Relaxed structures from a DFT study of the bcc Mo(110) / about 10 Å of melt-quenched Ta3SiN2 / bcc Mo(110) junction

They can include metastable forms and reference structures, such as a clean host or a free molecule. Learned potentials proposed many of the starting structures, and made any amorphous part.

The stack (Mo120N20Si10Ta30), relaxed in r2SCAN under constraints:
180
Lattice="8.9117 0 0 -4.4559 9.4523 0 0 0 43" pbc="T T F"
Mo 2.228 0 6.5
Mo 6.684 0 6.5
Mo 0 1.575 6.5
Mo 4.456 1.575 6.5
Mo 2.228 3.151 6.5
Mo 6.684 3.151 6.5
Mo 0 4.726 6.5
Mo 4.456 4.726 6.5
Mo -2.228 6.302 6.5
Mo 2.228 6.302 6.5
Mo 0 7.877 6.5
Mo 4.456 7.877 6.5
Mo 0 0 8.728
Mo 4.456 0 8.728
Mo 2.228 1.575 8.728
Mo 6.684 1.575 8.728
Mo 0 3.151 8.728
Mo 4.456 3.151 8.728
Mo -2.228 4.726 8.728
Mo 2.228 4.726 8.728
Mo 0 6.302 8.728
Mo 4.456 6.302 8.728
Mo -2.228 7.877 8.728
Mo 2.228 7.877 8.728
Mo 2.22 9.447 10.945
Mo 0.005 1.576 10.963
Mo 4.448 1.577 10.972
Mo 2.226 3.146 10.967
Mo 6.684 3.147 10.964
Mo 0.005 4.723 10.958
Mo 4.456 4.718 10.972
Mo -2.225 6.297 10.953
Mo 2.234 6.293 10.954
Mo -0.004 7.88 10.955
Mo 4.46 7.872 10.951
Mo -2.224 9.447 10.96
Mo 2.238 7.87 13.144
Mo 4.45 9.439 13.137
Mo 4.453 0.025 13.178
Mo 6.678 1.59 13.195
Mo 4.436 3.141 13.195
Mo 0.016 3.155 13.18
Mo 2.222 4.706 13.222
Mo -2.208 4.753 13.194
Mo 0.025 6.291 13.154
Mo 4.464 6.286 13.161
Mo -2.23 7.899 13.174
Mo 2.227 1.564 13.26
Mo 0.013 7.879 15.267
Mo 4.476 7.874 15.294
Mo -0.026 1.554 15.361
Mo 6.578 3.157 15.382
Mo 4.48 4.804 15.405
Mo 2.264 6.256 15.411
Mo -2.189 6.352 15.403
Mo 2.235 9.432 15.387
Mo 2.234 0.017 15.518
Mo 4.467 1.558 15.506
Mo 0.009 4.553 15.506
Mo 2.336 3.149 15.568
N -0.8 2.999 16.705
Si 0.224 6.395 17.157
Si 4.482 9.333 17.3
Si 2.904 1.674 17.648
Ta 6.77 1.58 17.697
Ta 4.718 3.562 17.714
Si -1.871 5.368 17.701
Ta 2.344 7.848 17.662
Ta -0.076 9.067 17.788
Ta 2.221 4.823 17.945
Ta 4.869 6.759 17.922
Ta 0.529 2.303 18.084
N 6.023 0.038 18.993
N 4.161 5.028 19.041
N 6.112 2.998 19.194
N 0.837 4.079 19.311
Ta -2.565 9.292 19.409
N -0.898 8.078 19.477
Ta 0.052 6.26 19.725
Ta 3.478 9.383 19.841
N 4.982 7.711 19.889
Ta -1.018 3.319 20.129
N 0.388 1.576 20.181
Ta 3.242 6.443 20.197
Ta 2.108 2.788 20.575
Ta 4.885 3.707 20.692
N 3.977 1.903 20.759
Ta 0.374 9.432 20.75
N 1.298 7.01 21.138
N 2.937 4.663 21.344
N -0.785 5.22 21.381
Ta 5.034 7.722 21.961
Si -1.812 9.055 22.049
Ta 0.231 1.229 22.301
Ta 1.136 5.128 22.353
N 1.644 2.839 22.537
Ta 2.367 8.115 22.499
Si 6.193 1.102 22.847
N 5.01 3.504 22.835
Ta 7.169 3.59 22.754
Ta 3.554 1.789 22.916
Ta 4.084 5.358 23.045
Ta -1.513 6.503 23.022
N 4.299 8.958 23.521
N 2.301 6.324 23.621
N -0.273 4.584 23.925
N -0.646 7.73 24.313
Ta 1.388 2.994 24.567
Ta -2.656 8.908 24.615
Ta 7.859 1.111 24.872
Ta 5.283 2.969 24.909
Ta 0.622 9.174 24.911
Ta 0.697 6.227 25.009
Si 5.719 6.221 25.127
Ta 3.373 7.525 25.056
Si -1.513 4.487 25.326
Si 3.233 1.397 25.515
Si 3.238 4.677 25.523
N 0.014 2.643 25.989
N -4.328 9.181 26.014
Mo 0.976 1.274 27.188
Mo 0.883 4.373 27.232
Mo 5.348 1.331 27.282
Mo 5.321 4.564 27.341
Mo -1.331 6.014 27.34
Mo -3.508 7.702 27.267
Mo 7.434 2.869 27.363
Mo 3.163 2.96 27.419
Mo 0.879 7.616 27.369
Mo -1.249 9.156 27.416
Mo 3.007 9.191 27.423
Mo 3.047 6.102 27.469
Mo 7.575 1.339 29.529
Mo 0.869 2.908 29.548
Mo -1.354 4.493 29.531
Mo 3.101 1.321 29.56
Mo 5.312 2.916 29.592
Mo 3.084 4.491 29.601
Mo 0.856 6.048 29.582
Mo 5.317 6.066 29.587
Mo -1.363 7.619 29.575
Mo 3.111 7.661 29.6
Mo -3.594 9.21 29.585
Mo 0.861 9.214 29.62
Mo 0.871 1.336 31.785
Mo 5.327 1.334 31.789
Mo -1.364 2.913 31.801
Mo 3.087 2.907 31.805
Mo 0.854 4.48 31.795
Mo 5.329 4.482 31.796
Mo -1.365 6.062 31.805
Mo 3.087 6.057 31.816
Mo -3.586 7.634 31.805
Mo 0.864 7.635 31.799
Mo -1.371 9.209 31.809
Mo 3.092 9.213 31.819
Mo 3.093 1.336 34.033
Mo 7.549 1.336 34.033
Mo 0.865 2.912 34.033
Mo 5.321 2.912 34.033
Mo -1.363 4.487 34.033
Mo 3.093 4.487 34.033
Mo 0.865 6.063 34.033
Mo 5.321 6.063 34.033
Mo -1.363 7.638 34.033
Mo 3.093 7.638 34.033
Mo -3.591 9.213 34.033
Mo 0.865 9.213 34.033
Mo 0.865 1.336 36.261
Mo 5.321 1.336 36.261
Mo -1.363 2.912 36.261
Mo 3.093 2.912 36.261
Mo 0.865 4.487 36.261
Mo 5.321 4.487 36.261
Mo -1.363 6.063 36.261
Mo 3.093 6.063 36.261
Mo -3.591 7.638 36.261
Mo 0.865 7.638 36.261
Mo -1.363 9.213 36.261
Mo 3.093 9.213 36.261

The stack (Mo120N20Si10Ta30), relaxed in r2SCAN under constraints:
180
Lattice="8.9117 0 0 -4.4559 9.4523 0 0 0 43" pbc="T T F"
Mo 2.228 0 6.5
Mo 6.684 0 6.5
Mo 0 1.575 6.5
Mo 4.456 1.575 6.5
Mo 2.228 3.151 6.5
Mo 6.684 3.151 6.5
Mo 0 4.726 6.5
Mo 4.456 4.726 6.5
Mo -2.228 6.302 6.5
Mo 2.228 6.302 6.5
Mo 0 7.877 6.5
Mo 4.456 7.877 6.5
Mo 0 0 8.728
Mo 4.456 0 8.728
Mo 2.228 1.575 8.728
Mo 6.684 1.575 8.728
Mo 0 3.151 8.728
Mo 4.456 3.151 8.728
Mo -2.228 4.726 8.728
Mo 2.228 4.726 8.728
Mo 0 6.302 8.728
Mo 4.456 6.302 8.728
Mo -2.228 7.877 8.728
Mo 2.228 7.877 8.728
Mo -2.221 9.45 10.945
Mo 2.223 9.45 10.94
Mo 0.007 1.568 10.961
Mo 4.469 1.574 10.959
Mo 6.689 3.147 10.973
Mo 2.232 3.152 10.955
Mo -0.003 4.714 10.972
Mo 4.459 4.71 10.962
Mo -2.244 6.284 10.957
Mo 2.236 6.293 10.967
Mo -0.012 7.866 10.95
Mo 4.46 7.869 10.956
Mo 0.007 0.002 13.133
Mo 4.473 0.015 13.15
Mo 2.216 7.869 13.144
Mo 2.268 1.595 13.165
Mo 6.714 1.572 13.186
Mo 0.022 3.133 13.186
Mo 4.477 3.17 13.227
Mo 2.257 4.736 13.212
Mo 6.652 4.704 13.243
Mo -0.048 6.296 13.168
Mo 4.466 6.306 13.238
Mo -2.244 7.866 13.178
Mo 2.173 0.043 15.26
Mo 2.08 6.316 15.333
Mo 2.305 9.389 15.311
Mo 0.09 1.499 15.433
Mo 4.54 1.541 15.442
Mo 2.245 3.182 15.422
Mo -0.002 4.685 15.373
Mo 4.412 7.746 15.428
Mo -0.032 7.939 15.366
Mo 6.754 3.05 15.469
Mo -2.215 6.241 15.492
Mo 4.432 4.597 15.703
N 3.694 6.333 16.659
N 3.619 0.248 16.78
Si 7.566 0.929 17.45
N -2.215 6.14 17.62
Ta -0.162 6.315 17.585
Ta -0.025 3.209 17.711
Ta -2.268 8.269 17.679
Ta 0.927 9.087 17.839
Ta 2.915 1.951 17.852
N 4.257 4.177 17.907
Ta 2.469 5.17 17.908
Ta 5.822 3.013 18.194
N 1.685 7.204 18.453
N 4.954 8.069 18.708
Ta 5.169 5.88 18.941
N -0.612 7.947 18.933
N 0.498 4.908 18.961
N 4.822 1.467 19.102
Ta 0.783 0.636 19.364
N -1.354 3.138 19.413
Ta 3.179 7.815 19.655
N 2.393 1.969 20.002
Ta 3.524 0.127 20.109
Ta 6.923 1.139 20.144
Ta 0.474 6.68 20.344
Ta 0.862 3.416 20.378
Si 2.87 5.369 20.566
Ta 3.944 3.067 20.832
Ta 6.738 4.298 20.846
Si -2.286 6.992 21.136
N -0.032 1.455 21.155
N -0.336 4.099 22.057
Ta -3.774 9.049 22.083
Si 5.484 1.188 22.242
Ta 4.562 6.006 22.31
Ta 2.358 7.933 22.419
N 0.627 6.705 22.487
Ta -0.542 8.557 22.523
Ta -1.001 2.257 22.838
Ta 1.626 4.669 22.799
Si 5.451 3.671 23.1
Ta -1.179 5.751 23.176
N 2.221 0.174 23.347
Ta 3.23 2.031 23.328
N 3.484 9.41 23.55
N 2.916 6.254 23.704
N 1.197 2.698 23.765
Ta 5.947 0.219 24.701
Ta 0.734 0.827 24.781
Ta 1.122 6.634 24.853
Ta -1.557 8.292 24.921
Ta 3.826 4.802 24.971
Ta 3.82 7.821 24.954
Si 5.931 6.234 25.265
Si 4.765 2.449 25.357
Si 1.626 3.446 25.389
Si 7.453 2.265 25.502
Si -0.86 4.859 25.514
N 0.181 8.219 25.961
N 2.215 0.328 26.16
Mo 8.087 0.285 27.287
Mo 1.463 5.006 27.341
Mo -3.098 8.163 27.281
Mo 3.829 0.25 27.38
Mo 1.467 1.803 27.387
Mo 3.673 3.385 27.443
Mo 5.946 4.951 27.436
Mo 3.717 6.491 27.353
Mo -0.771 6.629 27.372
Mo 1.632 8.132 27.392
Mo 5.922 1.809 27.5
Mo -0.733 3.45 27.523
Mo 1.482 0.245 29.611
Mo 5.966 0.253 29.643
Mo 3.688 1.833 29.644
Mo -0.729 5.013 29.647
Mo 3.701 4.988 29.616
Mo -2.973 6.543 29.586
Mo 1.488 6.57 29.585
Mo 3.737 8.131 29.615
Mo -0.739 8.154 29.571
Mo -0.725 1.823 29.65
Mo 1.487 3.431 29.662
Mo 5.931 3.406 29.663
Mo 3.721 0.264 31.842
Mo 8.182 0.254 31.847
Mo 1.495 4.99 31.849
Mo 5.944 4.993 31.848
Mo -0.738 6.564 31.849
Mo 3.721 6.565 31.836
Mo -2.954 8.144 31.836
Mo 1.489 8.134 31.842
Mo 1.49 1.838 31.859
Mo 5.949 1.839 31.861
Mo -0.738 3.408 31.861
Mo 3.719 3.42 31.857
Mo 1.494 0.262 34.08
Mo 5.95 0.262 34.08
Mo -0.734 1.837 34.08
Mo 3.722 1.837 34.08
Mo 1.494 3.413 34.08
Mo 5.95 3.413 34.08
Mo -0.734 4.988 34.08
Mo 3.722 4.988 34.08
Mo -2.962 6.563 34.08
Mo 1.494 6.563 34.08
Mo -0.734 8.139 34.08
Mo 3.722 8.139 34.08
Mo 3.722 0.262 36.308
Mo 8.178 0.262 36.308
Mo 1.494 1.837 36.308
Mo 5.95 1.837 36.308
Mo -0.734 3.413 36.308
Mo 3.722 3.413 36.308
Mo 1.494 4.988 36.308
Mo 5.95 4.988 36.308
Mo -0.734 6.563 36.308
Mo 3.722 6.563 36.308
Mo -2.962 8.139 36.308
Mo 1.494 8.139 36.308

The stack (Mo120N20Si10Ta30), relaxed in r2SCAN under constraints:
180
Lattice="8.9117 0 0 -4.4559 9.4523 0 0 0 43" pbc="T T F"
Mo 2.228 0 6.5
Mo 6.684 0 6.5
Mo 0 1.575 6.5
Mo 4.456 1.575 6.5
Mo 2.228 3.151 6.5
Mo 6.684 3.151 6.5
Mo 0 4.726 6.5
Mo 4.456 4.726 6.5
Mo -2.228 6.302 6.5
Mo 2.228 6.302 6.5
Mo 0 7.877 6.5
Mo 4.456 7.877 6.5
Mo 0 0 8.728
Mo 4.456 0 8.728
Mo 2.228 1.575 8.728
Mo 6.684 1.575 8.728
Mo 0 3.151 8.728
Mo 4.456 3.151 8.728
Mo -2.228 4.726 8.728
Mo 2.228 4.726 8.728
Mo 0 6.302 8.728
Mo 4.456 6.302 8.728
Mo -2.228 7.877 8.728
Mo 2.228 7.877 8.728
Mo 2.231 3.142 10.946
Mo -0.018 4.728 10.949
Mo 4.459 4.721 10.949
Mo 6.693 0.001 10.972
Mo -0.004 1.572 10.956
Mo 4.451 1.571 10.953
Mo 6.672 3.149 10.963
Mo -2.227 6.294 10.959
Mo 2.23 6.3 10.959
Mo 0.001 7.881 10.959
Mo 4.459 7.876 10.951
Mo -2.221 9.444 10.967
Mo -0.009 3.139 13.147
Mo 2.245 4.731 13.124
Mo 2.235 7.9 13.145
Mo 2.241 1.558 13.186
Mo 6.653 1.585 13.186
Mo 4.453 3.167 13.215
Mo 6.657 4.722 13.208
Mo 0 6.308 13.17
Mo 4.483 6.299 13.213
Mo -2.209 7.872 13.196
Mo -4.426 9.45 13.229
Mo 0.018 9.444 13.237
Mo 2.126 3.023 15.34
Mo 0.081 4.694 15.298
Mo 2.192 6.261 15.309
Mo 4.463 7.861 15.311
Mo -0.11 1.559 15.366
Mo 4.547 1.716 15.447
Mo 0.141 7.911 15.414
Mo 6.786 3.219 15.511
Mo 4.328 4.757 15.523
Mo -2.125 6.345 15.5
Mo 2.272 9.422 15.502
Mo -2.016 9.399 15.646
N 1.45 1.564 16.664
N 3.539 3.183 16.883
N 5.939 4.791 16.868
N -2.851 7.832 16.858
N 3.069 5.931 17.216
Si 4.919 0.261 17.448
Ta -4.04 9.421 17.645
Si 7.161 1.466 17.674
Ta 1.837 4.441 17.766
Ta -1.051 4.884 17.796
Ta 4.901 6.48 17.876
Ta 2.074 7.719 17.904
Ta 5.28 3.204 18.066
Ta -1.092 7.728 18.14
Ta 2.838 1.623 18.188
N 0.562 6.303 18.156
N 3.91 8 18.99
N 0.144 3.866 19.093
N 0.985 1.097 19.27
Si -2.307 5.851 19.815
Ta 8.115 0.359 20.236
Ta 0.678 5.726 20.194
Ta 0.692 9.36 20.242
Ta 7.252 3.303 20.255
Ta 3.876 4.412 20.266
Ta 1.195 2.799 20.525
Ta -2.311 9.389 20.523
Si 3.715 1.947 20.636
N 6.461 1.501 20.828
Ta 4.653 7.118 20.807
N 2.735 6.15 20.899
Si 5.957 4.944 22.022
Ta -1.209 7.073 21.978
Ta 2.187 7.747 22.147
N -2.985 8.332 22.13
N 0.563 6.051 22.307
Si 4.403 3.113 22.503
Ta 2.177 4.811 22.488
N 3.506 9.384 22.489
N 1.239 2.991 22.731
Ta 0.81 0.968 22.829
Ta 6.651 1.458 22.832
Ta 4.11 0.402 22.861
Ta -0.577 4.2 22.856
Ta 4.664 7.704 23.614
N 3.571 3.984 23.839
N -0.847 7.976 23.891
N 2.754 7.684 24.433
Ta 5.499 3.943 24.745
Ta 2.16 2.78 24.788
N 5.107 5.975 24.76
Ta -1.753 6.341 24.941
Ta 3.076 5.726 25.017
Ta 0.9 8.037 25.025
Ta -1.979 9.317 25.097
Si -1.052 2.994 25.168
Si 0.508 4.918 25.196
Si 0.117 0.955 25.342
Si 4.796 1.31 25.284
N -2.879 7.78 26.153
Mo 5.106 6.158 27.049
Mo 7.307 1.373 27.238
Mo -1.558 4.552 27.233
Mo 0.635 2.948 27.26
Mo 5.06 2.974 27.26
Mo 2.846 4.467 27.327
Mo 0.699 6.175 27.29
Mo 2.849 1.422 27.351
Mo 2.866 7.694 27.362
Mo -3.807 9.188 27.397
Mo 0.644 9.317 27.357
Mo -1.396 7.707 27.503
Mo 0.639 1.405 29.546
Mo 2.872 2.983 29.534
Mo 7.315 2.959 29.485
Mo 0.647 4.55 29.532
Mo 5.118 4.562 29.488
Mo -1.581 6.096 29.522
Mo 2.915 6.137 29.497
Mo 2.883 9.275 29.511
Mo 5.103 1.414 29.56
Mo 0.696 7.691 29.607
Mo 5.143 7.671 29.583
Mo -1.571 9.288 29.587
Mo 2.882 1.409 31.773
Mo 7.346 1.405 31.759
Mo 0.652 2.974 31.754
Mo 5.118 2.977 31.755
Mo -1.572 4.543 31.761
Mo 2.892 4.544 31.752
Mo 0.665 6.117 31.754
Mo 5.112 6.118 31.753
Mo -1.559 7.695 31.783
Mo 2.897 7.697 31.773
Mo -3.805 9.275 31.767
Mo 0.671 9.28 31.769
Mo 0.662 1.398 33.995
Mo 5.118 1.398 33.995
Mo 2.89 2.974 33.995
Mo 7.346 2.974 33.995
Mo 0.662 4.549 33.995
Mo 5.118 4.549 33.995
Mo -1.566 6.125 33.995
Mo 2.89 6.125 33.995
Mo 0.662 7.7 33.995
Mo 5.118 7.7 33.995
Mo -1.566 9.275 33.995
Mo 2.89 9.275 33.995
Mo 2.89 1.398 36.223
Mo 7.346 1.398 36.223
Mo 0.662 2.974 36.223
Mo 5.118 2.974 36.223
Mo -1.566 4.549 36.223
Mo 2.89 4.549 36.223
Mo 0.662 6.125 36.223
Mo 5.118 6.125 36.223
Mo -1.566 7.7 36.223
Mo 2.89 7.7 36.223
Mo -3.794 9.275 36.223
Mo 0.662 9.275 36.223

One of the parted halves (Mo60N11Si4Ta15), relaxed in r2SCAN with the first 24 atoms held:
90
Lattice="8.9117 0 0 -4.4559 9.4523 0 0 0 43" pbc="T T F"
Mo 2.228 0 6.5
Mo 6.684 0 6.5
Mo 0 1.575 6.5
Mo 4.456 1.575 6.5
Mo 2.228 3.151 6.5
Mo 6.684 3.151 6.5
Mo 0 4.726 6.5
Mo 4.456 4.726 6.5
Mo -2.228 6.302 6.5
Mo 2.228 6.302 6.5
Mo 0 7.877 6.5
Mo 4.456 7.877 6.5
Mo 0 0 8.728
Mo 4.456 0 8.728
Mo 2.228 1.575 8.728
Mo 6.684 1.575 8.728
Mo 0 3.151 8.728
Mo 4.456 3.151 8.728
Mo -2.228 4.726 8.728
Mo 2.228 4.726 8.728
Mo 0 6.302 8.728
Mo 4.456 6.302 8.728
Mo -2.228 7.877 8.728
Mo 2.228 7.877 8.728
Mo 4.466 7.873 10.95
Mo 2.219 9.45 10.943
Mo 0.007 1.578 10.96
Mo 4.445 1.575 10.97
Mo 2.227 3.148 10.963
Mo 6.683 3.15 10.963
Mo 0.002 4.725 10.952
Mo 4.46 4.718 10.97
Mo -2.227 6.299 10.962
Mo 2.237 6.296 10.955
Mo -0.011 7.88 10.956
Mo -2.225 9.451 10.962
Mo 2.233 7.875 13.127
Mo 4.457 9.439 13.135
Mo 4.445 0.022 13.178
Mo 6.671 1.595 13.18
Mo 4.432 3.145 13.187
Mo 0.016 3.157 13.173
Mo 2.223 4.71 13.211
Mo -2.2 4.759 13.22
Mo 0.024 6.287 13.164
Mo 4.466 6.279 13.176
Mo -2.223 7.878 13.208
Mo 2.233 1.562 13.262
Mo -0.041 1.588 15.321
Mo 0.023 7.865 15.268
Mo 4.469 7.906 15.271
Mo 6.549 3.162 15.362
Mo 4.495 4.799 15.429
Mo 2.268 6.271 15.386
Mo 2.226 9.448 15.363
Mo 4.473 1.553 15.521
Mo 2.357 3.165 15.545
Mo 0.042 4.548 15.502
Mo -2.19 6.294 15.483
Mo 2.232 0.032 15.552
N -0.839 3.101 16.679
Si 0.164 6.347 17.173
Si -4.429 9.398 17.269
Si 2.977 1.697 17.639
Ta 2.332 7.886 17.591
Ta 6.838 1.608 17.666
Ta 4.911 6.882 17.813
Ta -0.09 8.989 17.777
Ta 4.749 3.546 17.916
Ta 2.263 4.904 17.917
Ta 0.604 2.378 17.974
Si -1.641 6.658 18.726
N 4.167 5.262 18.779
N 6.059 0.09 18.899
N 6.309 3.079 19.201
Ta -2.639 9.209 19.232
N 0.919 4.066 19.547
Ta 0.636 6.23 19.682
N -0.862 8.071 19.757
Ta 3.525 9.38 19.794
Ta 2.549 2.725 20.009
N 0.738 1.403 20.07
Ta -0.829 2.868 20.103
N 4.869 7.811 20.134
Ta 3.542 6.287 20.379
Ta 0.597 9.183 20.568
N 1.888 7.514 20.781
Ta 5.077 3.118 20.88
N 4.262 1.42 21.216
N 3.717 4.467 21.25

One of the parted halves (Mo60N9Si6Ta15), relaxed in r2SCAN with the first 24 atoms held:
90
Lattice="8.9117 0 0 -4.4559 9.4523 0 0 0 43" pbc="T T F"
Mo 3.093 1.336 34.033
Mo 7.549 1.336 34.033
Mo 0.865 2.912 34.033
Mo 5.321 2.912 34.033
Mo -1.363 4.487 34.033
Mo 3.093 4.487 34.033
Mo 0.865 6.063 34.033
Mo 5.321 6.063 34.033
Mo -1.363 7.638 34.033
Mo 3.093 7.638 34.033
Mo -3.591 9.213 34.033
Mo 0.865 9.213 34.033
Mo 0.865 1.336 36.261
Mo 5.321 1.336 36.261
Mo -1.363 2.912 36.261
Mo 3.093 2.912 36.261
Mo 0.865 4.487 36.261
Mo 5.321 4.487 36.261
Mo -1.363 6.063 36.261
Mo 3.093 6.063 36.261
Mo -3.591 7.638 36.261
Mo 0.865 7.638 36.261
Mo -1.363 9.213 36.261
Mo 3.093 9.213 36.261
N -1.186 5.27 21.595
Si -2.213 9.121 21.714
Ta 0.438 4.548 22.353
N 1.639 2.873 22.501
N 1.324 6.32 22.542
Ta -0.743 7.257 22.452
Ta 0.326 1.118 22.558
N 4.494 3.652 22.725
Ta 6.168 4.765 22.728
Ta 5.075 7.309 22.701
Ta 2.226 8.139 22.792
Si 6.255 1.331 22.915
Ta 3.431 1.738 22.891
Ta 3.234 5.203 23.128
N 4.114 8.932 23.57
N -0.246 4.377 24.144
N -0.756 7.588 24.352
Ta -2.558 8.896 24.581
Ta 1.43 2.982 24.653
Ta 5.112 3.036 24.841
Ta 0.831 6.136 24.93
Ta 0.623 9.117 24.854
Ta 7.872 1.111 24.986
Si 5.56 6.038 25.042
Ta 3.382 7.598 25.141
Si -1.618 4.427 25.273
Si 3.271 1.357 25.504
Si 3.121 4.781 25.569
N -4.251 9.154 26.014
N 0.051 2.614 26.061
Mo 1.027 1.263 27.227
Mo 0.879 4.378 27.249
Mo -1.342 6.041 27.249
Mo 5.336 1.336 27.283
Mo 7.397 2.909 27.321
Mo 5.283 4.56 27.339
Mo 0.881 7.597 27.349
Mo -3.504 7.678 27.304
Mo 3.157 2.971 27.395
Mo -1.228 9.157 27.411
Mo 3.019 9.21 27.43
Mo 3.044 6.129 27.543
Mo 7.565 1.341 29.531
Mo -1.36 4.494 29.516
Mo 3.107 1.325 29.569
Mo 0.856 2.9 29.557
Mo 5.309 2.922 29.587
Mo 3.076 4.485 29.612
Mo 0.832 6.046 29.576
Mo 5.332 6.072 29.594
Mo -1.347 7.618 29.579
Mo 3.106 7.667 29.621
Mo -3.586 9.204 29.581
Mo 0.863 9.217 29.611
Mo 0.869 1.34 31.787
Mo 5.325 1.334 31.79
Mo -1.369 2.917 31.798
Mo 3.088 2.907 31.805
Mo 0.851 4.483 31.795
Mo 5.327 4.483 31.794
Mo -1.366 6.063 31.804
Mo 3.086 6.059 31.816
Mo -3.582 7.636 31.807
Mo 0.865 7.637 31.801
Mo -1.37 9.208 31.806
Mo 3.095 9.22 31.815

One of the parted halves (Mo60N15Si6Ta24), relaxed in r2SCAN with the first 24 atoms held:
105
Lattice="8.9117 0 0 -4.4559 9.4523 0 0 0 43" pbc="T T F"
Mo 2.228 0 6.5
Mo 6.684 0 6.5
Mo 0 1.575 6.5
Mo 4.456 1.575 6.5
Mo 2.228 3.151 6.5
Mo 6.684 3.151 6.5
Mo 0 4.726 6.5
Mo 4.456 4.726 6.5
Mo -2.228 6.302 6.5
Mo 2.228 6.302 6.5
Mo 0 7.877 6.5
Mo 4.456 7.877 6.5
Mo 0 0 8.728
Mo 4.456 0 8.728
Mo 2.228 1.575 8.728
Mo 6.684 1.575 8.728
Mo 0 3.151 8.728
Mo 4.456 3.151 8.728
Mo -2.228 4.726 8.728
Mo 2.228 4.726 8.728
Mo 0 6.302 8.728
Mo 4.456 6.302 8.728
Mo -2.228 7.877 8.728
Mo 2.228 7.877 8.728
Mo 2.231 3.142 10.947
Mo -0.017 4.726 10.947
Mo 4.459 4.72 10.949
Mo 4.458 7.875 10.947
Mo 6.692 0 10.97
Mo -0.004 1.571 10.957
Mo 4.452 1.57 10.953
Mo 6.671 3.148 10.962
Mo -2.227 6.296 10.96
Mo 2.229 6.299 10.959
Mo 0 7.881 10.958
Mo -2.221 9.445 10.966
Mo -0.007 3.141 13.146
Mo 2.241 4.729 13.122
Mo 2.236 7.895 13.139
Mo 2.244 1.553 13.188
Mo 6.653 1.585 13.185
Mo 4.453 3.165 13.22
Mo 6.659 4.724 13.203
Mo -0.002 6.309 13.171
Mo 4.482 6.295 13.212
Mo -2.207 7.871 13.195
Mo -4.426 9.449 13.217
Mo 0.013 9.446 13.234
Mo 2.125 3.018 15.345
Mo 0.073 4.697 15.302
Mo 2.188 6.252 15.311
Mo 4.463 7.858 15.297
Mo -0.096 1.563 15.357
Mo 0.144 7.904 15.409
Mo 4.55 1.706 15.467
Mo 6.779 3.233 15.499
Mo 4.324 4.751 15.513
Mo -2.124 6.356 15.5
Mo 2.275 9.416 15.478
Mo -2.004 9.414 15.693
N 1.459 1.592 16.7
N 3.524 3.157 16.894
N 5.92 4.788 16.87
N -2.853 7.839 16.857
N 3.049 5.88 17.235
Si 4.915 0.235 17.451
Si 7.159 1.531 17.565
Ta -4.076 9.442 17.587
Ta 1.798 4.402 17.762
Ta -1.086 4.884 17.811
Ta 4.895 6.471 17.844
Ta 2.051 7.675 17.853
Ta 5.241 3.203 18.056
Ta -1.08 7.69 18.134
N 0.551 6.263 18.201
Ta 2.835 1.563 18.271
N 3.886 8.03 18.914
N 0.098 3.839 19.09
N 0.987 1.033 19.293
Si -2.327 5.901 19.862
Ta 8.055 0.374 20.088
Ta 7.171 3.32 20.233
Ta 3.8 4.363 20.283
Ta 0.598 5.711 20.257
Ta 0.588 9.241 20.269
Ta 1.186 2.808 20.478
N 6.394 1.411 20.601
Si 3.745 1.953 20.748
Ta 4.44 7.063 20.692
Ta 2.007 0.01 20.792
N 2.583 6.122 20.925
Ta -1.23 7.123 21.962
Si 5.758 5.131 22.11
Ta 1.972 7.727 22.202
Ta -0.636 4.176 22.535
Ta 2.269 4.777 22.523
Ta 6.581 1.246 22.571
N 0.466 6.033 22.562
N 1.119 3.111 22.738
Ta 3.888 0.372 22.769
Ta 0.416 1.226 22.766
Si 4.422 3.095 22.787
N -2.42 8.942 22.963
Ta 4.82 7.821 23.154
N 3.32 9.16 23.164

One of the parted halves (Mo60N5Si4Ta6), relaxed in r2SCAN with the first 24 atoms held:
75
Lattice="8.9117 0 0 -4.4559 9.4523 0 0 0 43" pbc="T T F"
Mo 0.662 1.398 33.995
Mo 5.118 1.398 33.995
Mo 2.89 2.974 33.995
Mo 7.346 2.974 33.995
Mo 0.662 4.549 33.995
Mo 5.118 4.549 33.995
Mo -1.566 6.125 33.995
Mo 2.89 6.125 33.995
Mo 0.662 7.7 33.995
Mo 5.118 7.7 33.995
Mo -1.566 9.275 33.995
Mo 2.89 9.275 33.995
Mo 2.89 1.398 36.223
Mo 7.346 1.398 36.223
Mo 0.662 2.974 36.223
Mo 5.118 2.974 36.223
Mo -1.566 4.549 36.223
Mo 2.89 4.549 36.223
Mo 0.662 6.125 36.223
Mo 5.118 6.125 36.223
Mo -1.566 7.7 36.223
Mo 2.89 7.7 36.223
Mo -3.794 9.275 36.223
Mo 0.662 9.275 36.223
N 3.681 4.058 23.818
N 2.419 7.362 23.964
N -0.844 7.734 24.086
Ta 3.292 5.827 24.716
Ta 5.465 3.819 24.795
N 5.292 5.829 24.863
Ta 2.702 2.867 25.028
Si -0.969 3.143 25.012
Ta 0.95 7.918 24.983
Ta -1.67 6.254 25.146
Ta -1.778 9.198 25.111
Si 0.533 1.294 25.333
Si 4.807 1.255 25.359
Si 0.796 4.757 25.366
N -2.873 7.79 26.088
Mo 7.346 1.407 27.102
Mo 5.076 6.158 27.057
Mo 0.626 2.977 27.327
Mo 5.036 2.998 27.293
Mo -1.558 4.508 27.288
Mo 2.837 4.521 27.255
Mo 0.678 6.192 27.337
Mo -3.831 9.204 27.31
Mo 2.845 1.374 27.367
Mo 2.846 7.69 27.352
Mo 0.67 9.307 27.391
Mo -1.423 7.699 27.518
Mo 0.624 1.39 29.53
Mo 5.115 1.396 29.546
Mo 2.873 2.993 29.534
Mo 7.312 2.951 29.477
Mo 5.103 4.565 29.493
Mo -1.585 6.095 29.549
Mo 2.912 6.136 29.499
Mo 2.893 9.277 29.508
Mo 0.661 4.551 29.552
Mo 0.684 7.702 29.61
Mo 5.143 7.689 29.561
Mo -1.594 9.3 29.591
Mo 2.883 1.412 31.767
Mo 7.343 1.401 31.756
Mo 0.65 2.976 31.755
Mo 5.117 2.982 31.756
Mo -1.573 4.54 31.761
Mo 2.896 4.55 31.757
Mo 0.668 6.121 31.764
Mo 5.113 6.123 31.759
Mo -1.562 7.697 31.79
Mo 2.901 7.699 31.766
Mo -3.807 9.279 31.765
Mo 0.67 9.284 31.767
